Relaxed point defects in Zn2SiO4 (R-3)

Each is one defect in a periodic cell, named by the atoms that it adds and removes. Nearby atoms may have rearranged, and its site needn't be the most stable one. Unless it was free, the lattice is the bulk crystal's, which may come from another functional.

Mn in place of one Si atom (MnO48Si11Zn24, charge +3, atomic moments summing to 1.9 μB), relaxed in r2SCAN:
84
Lattice="6.9719 -4.0252 6.1921 -6.9719 -4.0252 6.1921 0 -8.0504 -6.1921" pbc="T T T"
O -2.237 -9.37 -3.858
O 2.255 -9.334 -3.901
O -0.049 -5.432 -3.899
Zn -1.237 -5.453 -2.406
Zn -1.626 -10.356 -2.302
Zn 2.827 -8.347 -2.336
Zn 1.184 -10.636 -0.797
Zn -2.896 -7.859 -0.842
Zn 1.814 -5.732 -0.835
O -2.004 -9.556 -0.553
O 2.332 -9.048 -0.577
O -0.292 -5.527 -0.594
Zn -4.166 -12.283 0.773
O -2.268 -11.887 0.75
O 0.047 -10.661 0.772
Si -1.566 -10.411 0.777
Zn 5.728 -9.527 0.757
Si 2.821 -8.251 0.764
O 4.446 -8.072 0.76
O -2.237 -6.851 0.789
O 2.176 -6.735 0.755
Mn -1.246 -5.504 0.777
O -2.211 -4.151 0.769
Zn -1.541 -2.194 0.786
O -5.004 -10.535 0.947
O 0.345 -2.561 0.946
O 4.639 -11.127 0.968
O -1.952 -9.603 2.141
O 2.332 -8.978 2.134
O -0.339 -5.56 2.17
Si 4.133 -11.871 2.322
Zn 1.214 -10.569 2.313
Si -5.408 -9.726 2.297
O -4.72 -8.238 2.322
Zn 1.724 -5.747 2.334
O 2.207 -3.903 2.304
Si 1.254 -2.573 2.305
O 2.51 -12.014 2.359
Zn -2.848 -7.926 2.396
O -0.297 -13.568 2.543
O -4.617 -5.048 2.528
O 4.88 -5.581 2.554
O -4.97 -10.573 3.631
O 0.309 -2.551 3.639
O 4.646 -11.086 3.674
O -2.201 -12.201 3.836
O -2.494 -4.05 3.79
Si -1.256 -13.538 3.867
Zn -1.558 -10.375 3.895
Zn 2.786 -8.277 3.885
Si 5.37 -6.384 3.894
Si -4.123 -4.216 3.854
O 4.693 -7.876 3.954
Zn -1.256 -5.496 3.986
O 0.372 -10.524 4.066
O -2.301 -7.121 4.054
O 1.951 -6.519 4.069
O -0.367 -13.576 5.228
O 4.98 -5.558 5.245
O -4.595 -4.971 5.216
Zn 1.554 -13.811 5.402
Si 1.254 -10.605 5.429
O -2.268 -9.393 5.415
O 2.33 -9.362 5.436
O -4.448 -7.976 5.421
Si -2.816 -7.848 5.427
Zn -5.743 -6.529 5.395
Si 1.59 -5.673 5.417
O -0.028 -5.434 5.439
O 2.277 -4.196 5.397
Zn 4.164 -3.783 5.407
O 2.172 -11.96 5.466
O 0.301 -10.525 6.756
O -2.3 -7.053 6.754
O 2.046 -6.493 6.761
Zn -1.646 -10.36 6.989
Zn 2.678 -8.296 6.988
Zn -1.177 -5.449 7.003
Zn 1.157 -10.647 8.509
Zn -2.81 -7.775 8.5
Zn 1.653 -5.7 8.519
O 0.019 -10.642 10.071
O -2.268 -6.77 10.056
O 2.227 -6.728 10.056

Mn in place of one Si atom (MnO48Si11Zn24, charge +1, atomic moments summing to 1.9 μB), loosely relaxed in r2SCAN:
84
Lattice="6.9719 -4.0252 6.1921 -6.9719 -4.0252 6.1921 0 -8.0504 -6.1921" pbc="T T T"
O -2.241 -9.374 -3.853
O 2.26 -9.33 -3.887
O -0.038 -5.446 -3.891
Zn -1.211 -5.457 -2.373
Zn -1.642 -10.371 -2.3
Zn 2.84 -8.341 -2.323
Zn 1.182 -10.635 -0.793
Zn -2.87 -7.827 -0.823
Zn 1.757 -5.736 -0.82
O -2.014 -9.564 -0.554
O 2.329 -9.043 -0.565
O -0.256 -5.544 -0.624
O -2.271 -11.894 0.748
Zn -4.17 -12.287 0.778
O 0.038 -10.658 0.77
Si -1.579 -10.419 0.777
Zn 5.744 -9.541 0.762
Si 2.838 -8.248 0.772
O 4.459 -8.088 0.771
O -2.286 -6.826 0.781
O 2.22 -6.724 0.764
Mn -1.245 -5.468 0.769
O -2.247 -4.103 0.77
Zn -1.563 -2.222 0.787
O 4.643 -11.142 0.965
O -4.998 -10.529 0.951
O 0.344 -2.531 0.957
O -1.963 -9.607 2.136
O 2.329 -8.977 2.134
O -0.317 -5.574 2.193
O 2.506 -12.018 2.342
Si 4.126 -11.876 2.321
Zn 1.213 -10.571 2.31
Si -5.394 -9.723 2.304
O -4.714 -8.238 2.333
Zn 1.678 -5.739 2.325
O 2.202 -3.894 2.319
Si 1.254 -2.567 2.313
Zn -2.827 -7.892 2.358
O -0.3 -13.587 2.541
O 4.923 -5.56 2.545
O -4.639 -5.032 2.536
O -4.954 -10.572 3.635
O 0.303 -2.53 3.645
O 4.641 -11.08 3.662
O -2.503 -4.068 3.823
Si -1.256 -13.542 3.869
O -2.194 -12.208 3.851
Zn -1.567 -10.376 3.888
Zn 2.791 -8.269 3.881
O 4.696 -7.873 3.908
Si 5.378 -6.389 3.882
Zn -1.24 -5.512 3.947
Si -4.129 -4.215 3.866
O 0.368 -10.52 4.063
O -2.318 -7.12 4.057
O 1.967 -6.506 4.069
O -0.359 -13.609 5.225
O 4.991 -5.563 5.232
O -4.626 -4.964 5.222
Zn 1.57 -13.796 5.402
O 2.182 -11.949 5.446
Si 1.256 -10.606 5.422
O -2.252 -9.39 5.418
O 2.304 -9.341 5.43
O -4.456 -7.99 5.425
Si -2.828 -7.858 5.421
Zn -5.751 -6.543 5.403
Si 1.588 -5.672 5.417
O -0.031 -5.44 5.432
O 2.273 -4.198 5.415
Zn 4.166 -3.791 5.403
O -2.311 -7.059 6.749
O 0.305 -10.542 6.753
O 2.029 -6.505 6.758
Zn -1.648 -10.369 6.984
Zn 2.726 -8.3 6.99
Zn -1.182 -5.453 6.997
Zn 1.169 -10.648 8.505
Zn -2.822 -7.778 8.497
Zn 1.648 -5.71 8.514
O 0.025 -10.657 10.067
O -2.274 -6.773 10.055
O 2.243 -6.72 10.057

Mn in place of one Si atom (MnO48Si11Zn24, charge -1, atomic moments summing to 3.8 μB), loosely relaxed in r2SCAN:
84
Lattice="6.9719 -4.0252 6.1921 -6.9719 -4.0252 6.1921 0 -8.0504 -6.1921" pbc="T T T"
O 2.276 -9.348 -3.876
O -0.023 -5.56 -3.865
O -2.213 -9.351 -3.841
Zn -1.682 -10.389 -2.291
Zn 2.854 -8.376 -2.301
Zn -1.137 -5.401 -2.265
Zn 1.166 -10.647 -0.784
Zn 1.742 -5.732 -0.802
Zn -2.861 -7.716 -0.722
O -0.085 -5.223 -0.683
O -2.033 -9.544 -0.551
O 2.335 -9.066 -0.544
O -2.38 -3.978 0.466
O -2.269 -11.89 0.747
O 4.502 -8.138 0.738
Zn -4.169 -12.324 0.763
O 0.022 -10.634 0.781
Si -1.6 -10.401 0.78
Zn 5.79 -9.574 0.794
Si 2.877 -8.259 0.779
O 2.352 -6.715 0.76
Mn -1.287 -5.436 0.751
Zn -1.619 -2.277 0.759
O -2.676 -6.685 0.873
O 4.632 -11.134 0.988
O -4.963 -10.546 0.962
O 0.33 -2.471 0.973
O -2.001 -9.604 2.138
O 2.351 -8.977 2.143
O -0.265 -6.013 2.198
Zn 1.222 -10.562 2.313
Si -5.373 -9.766 2.336
Zn 1.609 -5.785 2.314
O 2.162 -3.906 2.346
Si 1.235 -2.564 2.319
O 2.518 -12.016 2.368
Si 4.143 -11.858 2.363
O -4.735 -8.275 2.401
Zn -2.822 -7.839 2.356
O -0.296 -13.586 2.546
O 4.962 -5.495 2.508
O -4.702 -5 2.537
O -4.879 -10.61 3.648
O 4.651 -11.045 3.696
O 4.722 -7.824 3.744
O 0.29 -2.509 3.659
Si 5.403 -6.346 3.839
Zn -1.174 -5.572 3.808
O -2.497 -4.114 3.81
Si -1.247 -13.55 3.877
O -2.184 -12.217 3.872
Zn -1.62 -10.361 3.882
Zn 2.843 -8.251 3.908
Si -4.131 -4.244 3.865
O 0.309 -10.59 4.03
O -2.335 -7.115 4.091
O 2.063 -6.469 4.102
O -0.347 -13.661 5.228
O 5.043 -5.504 5.183
O -4.641 -4.998 5.217
Zn 1.598 -13.797 5.421
O 2.163 -11.953 5.381
Si 1.211 -10.631 5.385
O -2.2 -9.366 5.438
O 2.158 -9.306 5.373
Zn -5.795 -6.637 5.402
Si 1.587 -5.67 5.432
O -0.029 -5.401 5.385
Zn 4.169 -3.789 5.424
O -4.415 -7.985 5.503
Si -2.804 -7.842 5.454
O 2.275 -4.188 5.48
O 0.285 -10.621 6.736
O -2.278 -7.042 6.782
O 1.933 -6.52 6.782
Zn -1.666 -10.392 6.991
Zn 2.762 -8.349 6.964
Zn -1.144 -5.44 6.968
Zn 1.208 -10.665 8.47
Zn -2.866 -7.764 8.503
Zn 1.67 -5.722 8.533
O 0.048 -10.606 10.021
O -2.297 -6.756 10.063
O 2.28 -6.726 10.082

Mn in place of one Si atom (MnO48Si11Zn24, charge -3, atomic moments summing to 4 μB), loosely relaxed in r2SCAN:
84
Lattice="6.9719 -4.0252 6.1921 -6.9719 -4.0252 6.1921 0 -8.0504 -6.1921" pbc="T T T"
O -2.213 -9.308 -3.824
O 2.314 -9.348 -3.834
O -0.027 -5.584 -3.84
Zn -1.707 -10.402 -2.312
Zn 2.876 -8.385 -2.268
Zn -1.134 -5.411 -2.207
Zn 1.145 -10.66 -0.78
Zn -2.789 -7.685 -0.761
Zn 1.772 -5.756 -0.795
O 0.091 -4.857 -0.779
O -2.081 -9.571 -0.554
O 2.349 -9.094 -0.52
Mn -1.224 -5.612 0.455
Zn -4.219 -12.369 0.745
O -2.281 -3.964 0.725
O -2.312 -11.89 0.798
O -0.012 -10.648 0.779
Si -1.637 -10.404 0.782
Zn 5.793 -9.595 0.816
Si 2.876 -8.274 0.8
O 4.502 -8.148 0.759
O 2.344 -6.734 0.778
Zn -1.593 -2.258 0.78
O 4.596 -11.132 0.939
O -2.776 -6.685 0.854
O -4.979 -10.561 0.97
O 0.364 -2.347 0.984
O -2.007 -9.592 2.142
O 2.342 -8.995 2.157
O -0.288 -5.795 2.177
O 2.478 -12.055 2.29
Si 4.098 -11.844 2.321
Zn 1.209 -10.584 2.301
Zn -2.814 -7.803 2.342
Zn 1.566 -5.763 2.317
O 2.162 -3.881 2.345
Si 1.237 -2.537 2.329
Si -5.375 -9.785 2.351
O -4.735 -8.298 2.424
O 4.929 -5.487 2.493
O -0.292 -13.563 2.556
O -4.705 -5.019 2.552
O 4.546 -10.966 3.618
O -4.865 -10.631 3.656
O 0.282 -2.485 3.664
O 4.72 -7.808 3.755
Si 5.393 -6.326 3.828
Zn -1.198 -5.492 3.762
Si -1.235 -13.544 3.889
O -2.162 -12.204 3.91
Zn -1.593 -10.348 3.873
Zn 2.847 -8.265 3.924
Si -4.185 -4.286 3.91
O -2.559 -4.099 3.936
O 0.33 -10.597 4.029
O -2.274 -7.116 4.083
O 2.042 -6.488 4.092
O -0.342 -13.667 5.244
O 5.028 -5.499 5.178
O -4.705 -5.076 5.232
O 2.194 -11.957 5.335
Zn 1.618 -13.786 5.429
Si 1.237 -10.644 5.384
O -2.103 -9.352 5.449
O 2.138 -9.291 5.398
Si -2.733 -7.835 5.449
Zn -5.903 -6.882 5.413
Si 1.565 -5.697 5.426
O -0.045 -5.397 5.387
Zn 4.138 -3.796 5.384
O -4.328 -8.019 5.511
O 2.253 -4.209 5.46
O 0.303 -10.687 6.731
O -2.227 -7.03 6.782
O 1.917 -6.568 6.759
Zn -1.639 -10.41 6.998
Zn 2.889 -8.405 6.99
Zn -1.141 -5.401 6.972
Zn 1.229 -10.674 8.469
Zn -2.877 -7.743 8.479
Zn 1.67 -5.787 8.51
O 0.036 -10.535 9.978
O -2.288 -6.746 10.048
O 2.193 -6.775 10.094

Mn in place of one Si atom (MnO48Si11Zn24, charge -2, atomic moments summing to 4.6 μB), loosely relaxed in r2SCAN:
84
Lattice="6.9719 -4.0252 6.1921 -6.9719 -4.0252 6.1921 0 -8.0504 -6.1921" pbc="T T T"
O 2.29 -9.351 -3.868
O -0.004 -5.595 -3.9
O -2.201 -9.301 -3.811
Zn -1.691 -10.412 -2.316
Zn 2.865 -8.399 -2.291
Zn -1.138 -5.389 -2.302
Zn 1.154 -10.651 -0.782
Zn -2.871 -7.749 -0.764
Zn 1.774 -5.765 -0.809
O 0.004 -5.169 -0.84
O -2.039 -9.577 -0.569
O 2.335 -9.071 -0.525
O -2.388 -3.879 0.597
Zn -4.179 -12.35 0.75
O 4.505 -8.143 0.741
Mn -1.226 -5.465 0.673
O -2.276 -11.9 0.772
O 0.013 -10.632 0.783
Si -1.613 -10.407 0.777
Zn 5.789 -9.579 0.791
Si 2.879 -8.261 0.798
O -2.742 -6.737 0.797
O 2.362 -6.717 0.782
Zn -1.617 -2.22 0.773
O 4.606 -11.121 0.971
O -4.94 -10.557 0.952
O 0.345 -2.437 0.971
O -2.007 -9.602 2.13
O 2.358 -8.98 2.162
Zn 1.214 -10.559 2.312
Si -5.353 -9.786 2.333
Zn -2.798 -7.796 2.322
O -0.243 -5.935 2.301
Zn 1.604 -5.778 2.346
Si 1.238 -2.56 2.317
O 2.501 -12.016 2.351
Si 4.124 -11.831 2.356
O -4.722 -8.297 2.419
O 2.171 -3.895 2.352
O 4.96 -5.483 2.493
O -0.295 -13.582 2.56
O -4.719 -5.018 2.551
O -4.833 -10.636 3.628
O 4.607 -10.994 3.673
O 4.718 -7.801 3.732
O 0.293 -2.493 3.658
Si 5.408 -6.328 3.829
Zn -1.19 -5.54 3.84
Si -1.25 -13.55 3.882
O -2.176 -12.213 3.89
Zn -1.631 -10.352 3.871
Zn 2.847 -8.244 3.943
Si -4.163 -4.269 3.885
O -2.535 -4.113 3.876
O 0.296 -10.575 4.022
O -2.339 -7.117 4.089
O 2.099 -6.456 4.141
O -0.354 -13.683 5.23
O 5.079 -5.463 5.163
O -4.681 -5.037 5.226
O 2.135 -11.969 5.319
Zn 1.592 -13.807 5.426
Si 1.206 -10.637 5.373
O -2.18 -9.367 5.441
O 2.134 -9.302 5.385
Zn -5.836 -6.733 5.389
O -0.029 -5.379 5.418
Zn 4.154 -3.782 5.407
O -4.394 -8.004 5.527
Si -2.792 -7.844 5.451
Si 1.582 -5.672 5.46
O 2.27 -4.184 5.5
O 0.283 -10.657 6.729
O -2.26 -7.041 6.777
O 1.898 -6.534 6.802
Zn -1.66 -10.397 6.993
Zn 2.808 -8.37 6.987
Zn -1.14 -5.438 6.985
Zn 1.233 -10.691 8.453
Zn -2.87 -7.759 8.489
Zn 1.674 -5.734 8.538
O 0.049 -10.59 9.987
O 2.243 -6.75 10.09
O -2.311 -6.744 10.051

Mn in place of one Si atom (MnO48Si11Zn24, atomic moments summing to 2.9 μB), loosely relaxed in r2SCAN:
84
Lattice="6.9719 -4.0252 6.1921 -6.9719 -4.0252 6.1921 0 -8.0504 -6.1921" pbc="T T T"
O 2.247 -9.33 -3.887
O -0.013 -5.498 -3.873
O -2.228 -9.356 -3.837
Zn -1.663 -10.381 -2.294
Zn 2.84 -8.363 -2.316
Zn -1.141 -5.465 -2.307
Zn 1.181 -10.642 -0.793
Zn -2.866 -7.766 -0.779
Zn 1.782 -5.744 -0.815
O -2.025 -9.545 -0.556
O 2.346 -9.06 -0.553
O -0.14 -5.562 -0.638
Mn -1.284 -5.409 0.737
Zn -4.165 -12.292 0.78
O -2.267 -11.88 0.758
O 0.033 -10.637 0.769
Si -1.587 -10.397 0.775
Zn 5.782 -9.57 0.784
Si 2.872 -8.262 0.777
O 4.496 -8.127 0.77
O -2.53 -6.694 0.8
O 2.321 -6.722 0.768
O -2.381 -4.037 0.795
Zn -1.599 -2.263 0.798
O -4.977 -10.526 0.945
O 4.644 -11.144 0.969
O 0.334 -2.531 0.961
O -1.977 -9.579 2.127
O 2.341 -8.984 2.136
O -0.263 -5.644 2.161
O 2.509 -12.015 2.342
Si 4.132 -11.864 2.336
Zn 1.212 -10.569 2.311
Si -5.363 -9.736 2.313
Zn -2.824 -7.83 2.33
Zn 1.665 -5.751 2.309
O 2.208 -3.89 2.328
Si 1.245 -2.575 2.314
O -4.715 -8.243 2.351
O -0.304 -13.583 2.536
O 4.936 -5.561 2.545
O -4.702 -5.022 2.56
O -4.874 -10.58 3.625
O 4.635 -11.056 3.671
O 0.297 -2.533 3.65
O -2.514 -4.087 3.841
Si -1.253 -13.547 3.869
O -2.196 -12.217 3.858
Zn -1.609 -10.368 3.867
Zn 2.813 -8.27 3.888
O 4.716 -7.884 3.885
Si 5.389 -6.396 3.881
Zn -1.201 -5.519 3.852
Si -4.142 -4.224 3.874
O 0.325 -10.559 4.042
O -2.298 -7.119 4.059
O 2.006 -6.496 4.075
O -0.356 -13.631 5.223
O 5.009 -5.563 5.228
O -4.643 -4.965 5.235
Zn 1.579 -13.789 5.403
O 2.167 -11.944 5.404
Si 1.221 -10.618 5.399
O -2.224 -9.381 5.422
O 2.207 -9.314 5.401
O -4.425 -7.984 5.437
Si -2.803 -7.848 5.422
Zn -5.752 -6.572 5.411
Si 1.581 -5.67 5.411
O -0.035 -5.409 5.393
O 2.279 -4.197 5.433
Zn 4.176 -3.805 5.41
O 0.288 -10.583 6.746
O -2.284 -7.055 6.756
O 1.959 -6.509 6.762
Zn -1.663 -10.384 6.984
Zn 2.679 -8.327 6.991
Zn -1.164 -5.44 6.97
Zn 1.168 -10.663 8.495
Zn -2.821 -7.781 8.493
Zn 1.654 -5.71 8.518
O 0.034 -10.665 10.067
O -2.274 -6.778 10.056
O 2.25 -6.718 10.063

Mn in place of one Si atom (MnO48Si11Zn24, charge +2, atomic moments summing to 1 μB), relaxed in r2SCAN:
84
Lattice="6.9719 -4.0252 6.1921 -6.9719 -4.0252 6.1921 0 -8.0504 -6.1921" pbc="T T T"
O -2.24 -9.369 -3.855
O 2.245 -9.328 -3.899
O -0.052 -5.423 -3.901
Zn -1.24 -5.447 -2.411
Zn -1.629 -10.357 -2.301
Zn 2.83 -8.345 -2.332
Zn 1.185 -10.634 -0.796
Zn -2.904 -7.856 -0.844
Zn 1.821 -5.728 -0.833
O -2.002 -9.547 -0.556
O 2.327 -9.041 -0.571
O -0.292 -5.529 -0.598
O -2.274 -11.878 0.73
Zn 5.725 -9.522 0.75
Zn -4.17 -12.282 0.775
O 0.044 -10.657 0.769
Si -1.568 -10.411 0.773
Si 2.823 -8.247 0.769
O 4.442 -8.069 0.776
O -2.243 -6.849 0.787
O 2.174 -6.729 0.757
Mn -1.243 -5.505 0.779
O -2.212 -4.15 0.772
Zn -1.553 -2.196 0.788
O -5.011 -10.53 0.947
O 0.337 -2.556 0.947
O 4.642 -11.129 0.97
O -1.952 -9.6 2.136
O 2.324 -8.972 2.136
O -0.335 -5.566 2.173
Si 4.128 -11.87 2.319
Zn 1.213 -10.569 2.311
Si -5.412 -9.722 2.295
O -4.723 -8.236 2.325
Zn 1.734 -5.736 2.334
O 2.208 -3.893 2.302
Si 1.25 -2.571 2.304
O 2.51 -12.011 2.357
Zn -2.849 -7.925 2.394
O -0.297 -13.572 2.541
O -4.622 -5.042 2.529
O 4.877 -5.572 2.556
O -4.982 -10.571 3.63
O 0.304 -2.55 3.639
O 4.646 -11.085 3.673
O -2.207 -12.198 3.829
O -2.494 -4.053 3.785
Si -1.26 -13.527 3.863
Zn -1.56 -10.378 3.895
Zn 2.781 -8.275 3.881
Si 5.366 -6.379 3.893
Si -4.123 -4.21 3.856
O 4.69 -7.87 3.958
Zn -1.253 -5.495 3.99
O 0.373 -10.509 4.068
O -2.303 -7.116 4.051
O 1.951 -6.514 4.069
O -0.369 -13.578 5.223
O 4.978 -5.555 5.245
O -4.598 -4.966 5.214
Zn 1.548 -13.809 5.396
Si 1.252 -10.6 5.43
O -2.281 -9.392 5.414
O 2.33 -9.357 5.436
O -4.453 -7.97 5.408
Si -2.823 -7.846 5.422
Zn -5.749 -6.522 5.397
Si 1.592 -5.667 5.418
O -0.027 -5.436 5.443
O 2.276 -4.195 5.402
Zn 4.163 -3.773 5.406
O 2.168 -11.954 5.471
O -2.302 -7.05 6.746
O 0.298 -10.515 6.757
O 2.049 -6.495 6.758
Zn -1.654 -10.356 6.987
Zn 2.682 -8.296 6.99
Zn -1.182 -5.438 7.007
Zn 1.154 -10.646 8.508
Zn -2.81 -7.761 8.497
Zn 1.647 -5.696 8.515
O 0.014 -10.639 10.068
O -2.271 -6.763 10.055
O 2.242 -6.72 10.052
